Relaxed structures from a DFT study of the Ru adatom on Si-terminated CsCl-type RuSi(210)

They can include metastable forms and reference structures, such as a clean host or a free molecule. Learned potentials proposed many of the starting structures, and made any amorphous part.

The clean face (7 Ru and 7 Si atoms), relaxed in r2SCAN with the first 6 atoms held:
14
Lattice="2.9138 0 0 0 6.5153 0 0 0 23" pbc="T T F"
Ru 0 2.606 6.5
Si 1.457 4.561 7.152
Ru 0 0 7.803
Si 1.457 1.955 8.455
Ru 0 3.909 9.106
Si 1.457 5.864 9.758
Ru 0 1.341 10.476
Si 1.457 3.281 11.062
Ru 0 5.212 11.661
Si 1.457 0.65 12.373
Ru 0 2.717 13.096
Si 1.457 4.602 13.724
Ru 0 6.506 14.184
Si 1.457 1.779 14.859

A slab (42 Ru and 42 Si atoms), relaxed in r2SCAN with the first 36 atoms held:
84
Lattice="8.7413 -6.5153 0 8.7413 6.5153 0 0 0 23" pbc="T T F"
Ru 5.827 -3.909 6.5
Ru 8.741 -3.909 6.5
Ru 11.655 -3.909 6.5
Ru 5.827 2.606 6.5
Ru 8.741 2.606 6.5
Ru 11.655 2.606 6.5
Si 4.371 -1.955 7.152
Si 7.284 -1.955 7.152
Si 10.198 -1.955 7.152
Si 13.112 -1.955 7.152
Si 7.284 4.561 7.152
Si 10.198 4.561 7.152
Ru 0 0 7.803
Ru 2.914 0 7.803
Ru 5.827 0 7.803
Ru 8.741 0 7.803
Ru 11.655 0 7.803
Ru 14.569 0 7.803
Si 7.284 -4.561 8.455
Si 10.198 -4.561 8.455
Si 4.371 1.955 8.455
Si 7.284 1.955 8.455
Si 10.198 1.955 8.455
Si 13.112 1.955 8.455
Ru 5.827 -2.606 9.106
Ru 8.741 -2.606 9.106
Ru 11.655 -2.606 9.106
Ru 5.827 3.909 9.106
Ru 8.741 3.909 9.106
Ru 11.655 3.909 9.106
Si 1.457 -0.652 9.758
Si 4.371 -0.651 9.758
Si 7.284 -0.651 9.758
Si 10.198 -0.651 9.758
Si 13.112 -0.651 9.758
Si 16.026 -0.651 9.758
Ru 8.741 -5.174 10.476
Ru 2.914 1.341 10.476
Ru 5.827 1.341 10.476
Ru 8.741 1.341 10.476
Ru 11.655 1.341 10.476
Ru 14.569 1.341 10.476
Si 4.371 -3.234 11.061
Si 7.284 -3.234 11.061
Si 10.198 -3.234 11.061
Si 13.112 -3.235 11.061
Si 7.284 3.281 11.061
Si 10.198 3.281 11.061
Ru 2.914 -1.302 11.661
Ru 5.827 -1.302 11.661
Ru 8.741 -1.302 11.661
Ru 11.655 -1.302 11.661
Ru 14.569 -1.302 11.661
Ru 8.741 5.213 11.661
Si 1.457 0.651 12.373
Si 4.371 0.651 12.373
Si 7.284 0.651 12.373
Si 10.198 0.651 12.373
Si 13.112 0.651 12.373
Si 16.026 0.651 12.373
Ru 5.827 -3.798 13.095
Ru 8.741 -3.798 13.095
Ru 11.655 -3.798 13.095
Ru 5.827 2.717 13.095
Ru 8.741 2.717 13.095
Ru 11.655 2.717 13.095
Si 4.371 -1.913 13.724
Si 7.284 -1.913 13.724
Si 10.198 -1.913 13.724
Si 13.112 -1.913 13.724
Si 7.284 4.602 13.724
Si 10.198 4.602 13.724
Ru 2.914 -0.009 14.184
Ru 5.827 -0.009 14.184
Ru 8.741 -0.009 14.184
Ru 11.655 -0.009 14.184
Ru 14.569 -0.009 14.184
Ru 8.741 6.507 14.184
Si 7.284 -4.735 14.859
Si 10.198 -4.735 14.859
Si 4.371 1.78 14.859
Si 7.284 1.78 14.859
Si 10.198 1.78 14.859
Si 13.112 1.78 14.859

A slab (43 Ru and 42 Si atoms), relaxed in r2SCAN with the first 36 atoms held:
85
Lattice="8.7413 -6.5153 0 8.7413 6.5153 0 0 0 23" pbc="T T F"
Ru 5.827 -3.909 6.5
Ru 8.741 -3.909 6.5
Ru 11.655 -3.909 6.5
Ru 5.827 2.606 6.5
Ru 8.741 2.606 6.5
Ru 11.655 2.606 6.5
Si 4.371 -1.955 7.152
Si 7.284 -1.955 7.152
Si 10.198 -1.955 7.152
Si 13.112 -1.955 7.152
Si 7.284 4.561 7.152
Si 10.198 4.561 7.152
Ru 0 0 7.803
Ru 2.914 0 7.803
Ru 5.827 0 7.803
Ru 8.741 0 7.803
Ru 11.655 0 7.803
Ru 14.569 0 7.803
Si 7.284 -4.561 8.455
Si 10.198 -4.561 8.455
Si 4.371 1.955 8.455
Si 7.284 1.955 8.455
Si 10.198 1.955 8.455
Si 13.112 1.955 8.455
Ru 5.827 -2.606 9.106
Ru 8.741 -2.606 9.106
Ru 11.655 -2.606 9.106
Ru 5.827 3.909 9.106
Ru 8.741 3.909 9.106
Ru 11.655 3.909 9.106
Si 1.457 -0.652 9.758
Si 4.371 -0.651 9.758
Si 7.284 -0.651 9.758
Si 10.198 -0.651 9.758
Si 13.112 -0.651 9.758
Si 16.026 -0.651 9.758
Ru 8.733 -5.189 10.45
Ru 2.914 1.298 10.401
Ru 5.836 1.327 10.45
Ru 8.747 1.35 10.485
Ru 11.655 1.357 10.476
Ru 14.563 1.35 10.485
Si 10.191 -3.225 11.031
Si 13.119 -3.225 11.031
Si 4.37 -3.239 11.074
Si 7.277 -3.228 11.062
Si 7.292 3.287 11.063
Si 10.199 3.277 11.074
Ru 11.655 -1.278 11.65
Ru 2.914 -1.319 11.668
Ru 5.819 -1.298 11.672
Ru 8.733 -1.288 11.657
Ru 14.577 -1.288 11.658
Ru 8.75 5.217 11.672
Si 10.206 0.627 12.394
Si 13.103 0.627 12.393
Si 1.466 0.676 12.359
Si 4.361 0.676 12.359
Si 7.28 0.654 12.375
Si 16.03 0.654 12.375
Ru 11.655 -3.859 12.897
Ru 8.728 -3.801 13.035
Ru 5.841 2.715 13.035
Ru 5.817 -3.786 13.123
Ru 8.751 2.729 13.123
Ru 11.655 2.701 13.115
Si 4.373 -1.884 13.725
Si 7.257 -1.886 13.718
Si 7.312 4.629 13.718
Si 10.195 4.631 13.725
Si 10.119 -1.992 13.833
Si 13.191 -1.992 13.832
Ru 8.775 -6.458 14.198
Ru 11.655 -0.059 14.236
Ru 2.913 0.029 14.176
Ru 8.716 -0.006 14.195
Ru 14.593 -0.006 14.194
Ru 5.794 0.057 14.198
Si 7.318 -4.715 14.859
Si 10.274 -4.577 14.868
Si 7.251 1.8 14.859
Si 10.208 1.754 14.852
Si 13.101 1.754 14.852
Si 4.294 1.938 14.868
Ru 11.656 -2.743 15.462

A slab (43 Ru and 42 Si atoms), relaxed in r2SCAN with the first 36 atoms held:
85
Lattice="8.7413 -6.5153 0 8.7413 6.5153 0 0 0 23" pbc="T T F"
Ru 5.827 -3.909 6.5
Ru 8.741 -3.909 6.5
Ru 11.655 -3.909 6.5
Ru 5.827 2.606 6.5
Ru 8.741 2.606 6.5
Ru 11.655 2.606 6.5
Si 4.371 -1.955 7.152
Si 7.284 -1.955 7.152
Si 10.198 -1.955 7.152
Si 13.112 -1.955 7.152
Si 7.284 4.561 7.152
Si 10.198 4.561 7.152
Ru 0 0 7.803
Ru 2.914 0 7.803
Ru 5.827 0 7.803
Ru 8.741 0 7.803
Ru 11.655 0 7.803
Ru 14.569 0 7.803
Si 7.284 -4.561 8.455
Si 10.198 -4.561 8.455
Si 4.371 1.955 8.455
Si 7.284 1.955 8.455
Si 10.198 1.955 8.455
Si 13.112 1.955 8.455
Ru 5.827 -2.606 9.106
Ru 8.741 -2.606 9.106
Ru 11.655 -2.606 9.106
Ru 5.827 3.909 9.106
Ru 8.741 3.909 9.106
Ru 11.655 3.909 9.106
Si 1.457 -0.652 9.758
Si 4.371 -0.651 9.758
Si 7.284 -0.651 9.758
Si 10.198 -0.651 9.758
Si 13.112 -0.651 9.758
Si 16.026 -0.651 9.758
Ru 8.731 -5.204 10.411
Ru 2.924 1.315 10.418
Ru 5.833 1.355 10.493
Ru 8.742 1.357 10.473
Ru 11.654 1.359 10.474
Ru 14.561 1.355 10.493
Si 10.198 -3.203 11.032
Si 4.384 -3.235 11.094
Si 7.28 -3.227 11.076
Si 13.113 -3.227 11.079
Si 7.273 3.281 11.09
Si 10.197 3.274 11.05
Ru 8.711 -1.275 11.614
Ru 11.687 -1.276 11.613
Ru 2.921 -1.315 11.673
Ru 5.81 -1.29 11.672
Ru 14.586 -1.291 11.673
Ru 8.736 5.197 11.668
Si 7.284 0.645 12.394
Si 10.197 0.59 12.379
Si 13.11 0.644 12.396
Si 1.459 0.676 12.361
Si 4.382 0.716 12.373
Si 16.008 0.718 12.37
Ru 8.781 -3.856 12.948
Ru 11.613 -3.85 12.962
Ru 8.735 2.678 13.108
Ru 11.66 2.678 13.109
Ru 5.852 -3.756 13.169
Ru 5.804 2.757 13.164
Si 10.197 4.571 13.629
Si 4.348 -1.892 13.739
Si 7.295 -1.902 13.68
Si 13.111 -1.896 13.68
Si 7.301 4.622 13.737
Ru 8.757 -0.088 14.197
Ru 11.633 -0.095 14.196
Ru 2.866 -0.035 14.193
Ru 5.787 0.053 14.202
Ru 14.609 0.057 14.203
Ru 8.781 6.477 14.178
Si 10.168 -2.146 14.362
Si 7.556 -4.644 14.926
Si 7.318 1.734 14.88
Si 10.199 1.745 14.861
Si 13.074 1.728 14.879
Si 4.124 1.861 14.903
Ru 10.175 -4.449 15.22
Si 1.436 -0.157 16.093

A slab (43 Ru and 42 Si atoms), relaxed in r2SCAN with the first 36 atoms held:
85
Lattice="8.7413 -6.5153 0 8.7413 6.5153 0 0 0 23" pbc="T T F"
Ru 5.827 -3.909 6.5
Ru 8.741 -3.909 6.5
Ru 11.655 -3.909 6.5
Ru 5.827 2.606 6.5
Ru 8.741 2.606 6.5
Ru 11.655 2.606 6.5
Si 4.371 -1.955 7.152
Si 7.284 -1.955 7.152
Si 10.198 -1.955 7.152
Si 13.112 -1.955 7.152
Si 7.284 4.561 7.152
Si 10.198 4.561 7.152
Ru 0 0 7.803
Ru 2.914 0 7.803
Ru 5.827 0 7.803
Ru 8.741 0 7.803
Ru 11.655 0 7.803
Ru 14.569 0 7.803
Si 7.284 -4.561 8.455
Si 10.198 -4.561 8.455
Si 4.371 1.955 8.455
Si 7.284 1.955 8.455
Si 10.198 1.955 8.455
Si 13.112 1.955 8.455
Ru 5.827 -2.606 9.106
Ru 8.741 -2.606 9.106
Ru 11.655 -2.606 9.106
Ru 5.827 3.909 9.106
Ru 8.741 3.909 9.106
Ru 11.655 3.909 9.106
Si 1.457 -0.652 9.758
Si 4.371 -0.651 9.758
Si 7.284 -0.651 9.758
Si 10.198 -0.651 9.758
Si 13.112 -0.651 9.758
Si 16.026 -0.651 9.758
Ru 8.741 -5.193 10.431
Ru 2.916 1.343 10.482
Ru 5.826 1.346 10.485
Ru 11.657 1.346 10.485
Ru 14.567 1.343 10.482
Ru 8.741 1.353 10.48
Si 4.373 -3.232 11.072
Si 7.284 -3.234 11.056
Si 10.199 -3.234 11.056
Si 13.109 -3.232 11.072
Si 7.279 3.282 11.064
Si 10.204 3.282 11.064
Ru 8.741 -1.28 11.65
Ru 8.741 5.195 11.641
Ru 2.917 -1.299 11.664
Ru 5.829 -1.297 11.664
Ru 11.654 -1.297 11.664
Ru 14.565 -1.299 11.664
Si 1.453 0.649 12.376
Si 16.029 0.649 12.376
Si 4.372 0.665 12.385
Si 7.285 0.658 12.378
Si 10.197 0.658 12.378
Si 13.111 0.665 12.385
Ru 8.741 -3.807 12.997
Ru 5.85 -3.784 13.118
Ru 11.632 -3.784 13.118
Ru 5.818 2.729 13.119
Ru 8.741 2.723 13.111
Ru 11.664 2.729 13.119
Si 4.365 -1.892 13.723
Si 7.294 -1.914 13.712
Si 10.188 -1.914 13.713
Si 13.117 -1.892 13.723
Si 7.302 4.642 13.696
Si 10.18 4.642 13.696
Ru 8.741 -6.513 14.166
Ru 2.92 0.024 14.19
Ru 5.836 -0.001 14.192
Ru 8.741 -0.014 14.186
Ru 11.646 -0.001 14.192
Ru 14.562 0.024 14.19
Si 7.287 -4.631 14.922
Si 10.195 -4.631 14.922
Si 4.361 1.788 14.876
Si 7.287 1.786 14.863
Si 10.195 1.786 14.863
Si 13.121 1.788 14.877
Ru 8.741 -5.108 16.498

A slab (43 Ru and 42 Si atoms), relaxed in r2SCAN with the first 36 atoms held:
85
Lattice="8.7413 -6.5153 0 8.7413 6.5153 0 0 0 23" pbc="T T F"
Ru 5.827 -3.909 6.5
Ru 8.741 -3.909 6.5
Ru 11.655 -3.909 6.5
Ru 5.827 2.606 6.5
Ru 8.741 2.606 6.5
Ru 11.655 2.606 6.5
Si 4.371 -1.955 7.152
Si 7.284 -1.955 7.152
Si 10.198 -1.955 7.152
Si 13.112 -1.955 7.152
Si 7.284 4.561 7.152
Si 10.198 4.561 7.152
Ru 0 0 7.803
Ru 2.914 0 7.803
Ru 5.827 0 7.803
Ru 8.741 0 7.803
Ru 11.655 0 7.803
Ru 14.569 0 7.803
Si 7.284 -4.561 8.455
Si 10.198 -4.561 8.455
Si 4.371 1.955 8.455
Si 7.284 1.955 8.455
Si 10.198 1.955 8.455
Si 13.112 1.955 8.455
Ru 5.827 -2.606 9.106
Ru 8.741 -2.606 9.106
Ru 11.655 -2.606 9.106
Ru 5.827 3.909 9.106
Ru 8.741 3.909 9.106
Ru 11.655 3.909 9.106
Si 1.457 -0.652 9.758
Si 4.371 -0.651 9.758
Si 7.284 -0.651 9.758
Si 10.198 -0.651 9.758
Si 13.112 -0.651 9.758
Si 16.026 -0.651 9.758
Ru 8.752 -5.167 10.411
Ru 8.74 1.311 10.42
Ru 11.667 1.304 10.409
Ru 14.585 1.323 10.473
Ru 2.92 1.383 10.487
Ru 5.826 1.367 10.489
Si 7.268 3.29 11.042
Si 10.183 -3.254 11.122
Si 4.415 -3.22 11.063
Si 7.301 -3.236 11.061
Si 13.092 -3.23 11.111
Si 10.183 3.336 11.082
Ru 2.954 -1.262 11.597
Ru 5.866 -1.27 11.631
Ru 8.683 5.242 11.563
Ru 8.751 -1.303 11.677
Ru 11.642 -1.317 11.7
Ru 14.521 -1.288 11.7
Si 1.482 0.601 12.358
Si 4.385 0.633 12.383
Si 7.318 0.684 12.394
Si 10.203 0.67 12.364
Si 13.084 0.698 12.391
Si 16.001 0.708 12.447
Ru 11.667 2.666 12.931
Ru 8.778 -3.881 13.026
Ru 5.826 -3.765 13.027
Ru 8.694 2.668 12.97
Ru 11.63 -3.812 13.2
Ru 5.784 2.704 13.152
Si 4.281 -1.935 13.649
Si 7.298 4.563 13.563
Si 7.409 -1.951 13.738
Si 10.178 -1.911 13.767
Si 13.103 -1.836 13.766
Ru 8.803 6.288 14.095
Ru 2.879 -0.112 14.211
Ru 5.858 -0.059 14.182
Ru 8.798 0.05 14.206
Ru 11.625 0.09 14.225
Ru 14.632 -0.024 14.301
Si 7.3 1.774 14.848
Si 13.179 1.801 14.754
Si 10.031 -4.78 14.914
Si 4.298 1.648 14.871
Si 10.227 2.146 14.861
Si 10.236 4.699 15.262
Si 16.312 0.206 16.031
Ru 1.011 0.18 16.574

A slab (43 Ru and 42 Si atoms), relaxed in r2SCAN with the first 36 atoms held:
85
Lattice="8.7413 -6.5153 0 8.7413 6.5153 0 0 0 23" pbc="T T F"
Ru 5.827 -3.909 6.5
Ru 8.741 -3.909 6.5
Ru 11.655 -3.909 6.5
Ru 5.827 2.606 6.5
Ru 8.741 2.606 6.5
Ru 11.655 2.606 6.5
Si 4.371 -1.955 7.152
Si 7.284 -1.955 7.152
Si 10.198 -1.955 7.152
Si 13.112 -1.955 7.152
Si 7.284 4.561 7.152
Si 10.198 4.561 7.152
Ru 0 0 7.803
Ru 2.914 0 7.803
Ru 5.827 0 7.803
Ru 8.741 0 7.803
Ru 11.655 0 7.803
Ru 14.569 0 7.803
Si 7.284 -4.561 8.455
Si 10.198 -4.561 8.455
Si 4.371 1.955 8.455
Si 7.284 1.955 8.455
Si 10.198 1.955 8.455
Si 13.112 1.955 8.455
Ru 5.827 -2.606 9.106
Ru 8.741 -2.606 9.106
Ru 11.655 -2.606 9.106
Ru 5.827 3.909 9.106
Ru 8.741 3.909 9.106
Ru 11.655 3.909 9.106
Si 1.457 -0.652 9.758
Si 4.371 -0.651 9.758
Si 7.284 -0.651 9.758
Si 10.198 -0.651 9.758
Si 13.112 -0.651 9.758
Si 16.026 -0.651 9.758
Ru 5.828 1.298 10.401
Ru 8.75 1.326 10.45
Ru 8.736 -5.166 10.485
Ru 2.906 1.327 10.45
Ru 11.661 1.35 10.485
Ru 14.569 1.357 10.476
Si 13.105 -3.225 11.032
Si 7.293 3.29 11.031
Si 4.372 -3.239 11.074
Si 7.284 -3.239 11.074
Si 10.191 -3.228 11.063
Si 10.207 3.287 11.062
Ru 14.57 -1.278 11.65
Ru 2.923 -1.298 11.672
Ru 5.828 -1.318 11.668
Ru 8.733 -1.298 11.672
Ru 11.647 -1.287 11.657
Ru 8.751 5.227 11.658
Si 13.122 0.627 12.393
Si 16.019 0.628 12.394
Si 1.463 0.655 12.375
Si 4.382 0.676 12.358
Si 7.276 0.676 12.358
Si 10.195 0.654 12.375
Ru 5.829 2.657 12.897
Ru 11.643 -3.799 13.036
Ru 8.756 2.714 13.034
Ru 5.829 -3.814 13.115
Ru 8.733 -3.787 13.123
Ru 11.667 2.729 13.122
Si 4.37 -1.884 13.726
Si 7.288 -1.884 13.724
Si 10.172 -1.886 13.719
Si 10.229 4.63 13.717
Si 13.035 -1.993 13.835
Si 7.365 4.525 13.828
Ru 14.571 -0.058 14.235
Ru 0.028 -0.006 14.195
Ru 5.83 0.028 14.176
Ru 11.633 -0.005 14.195
Ru 2.95 0.058 14.197
Ru 8.71 0.057 14.198
Si 7.275 -4.762 14.852
Si 10.234 -4.715 14.858
Si 10.168 1.801 14.858
Si 13.125 1.755 14.852
Si 4.45 1.94 14.868
Si 7.209 1.937 14.867
Ru 5.833 3.774 15.461
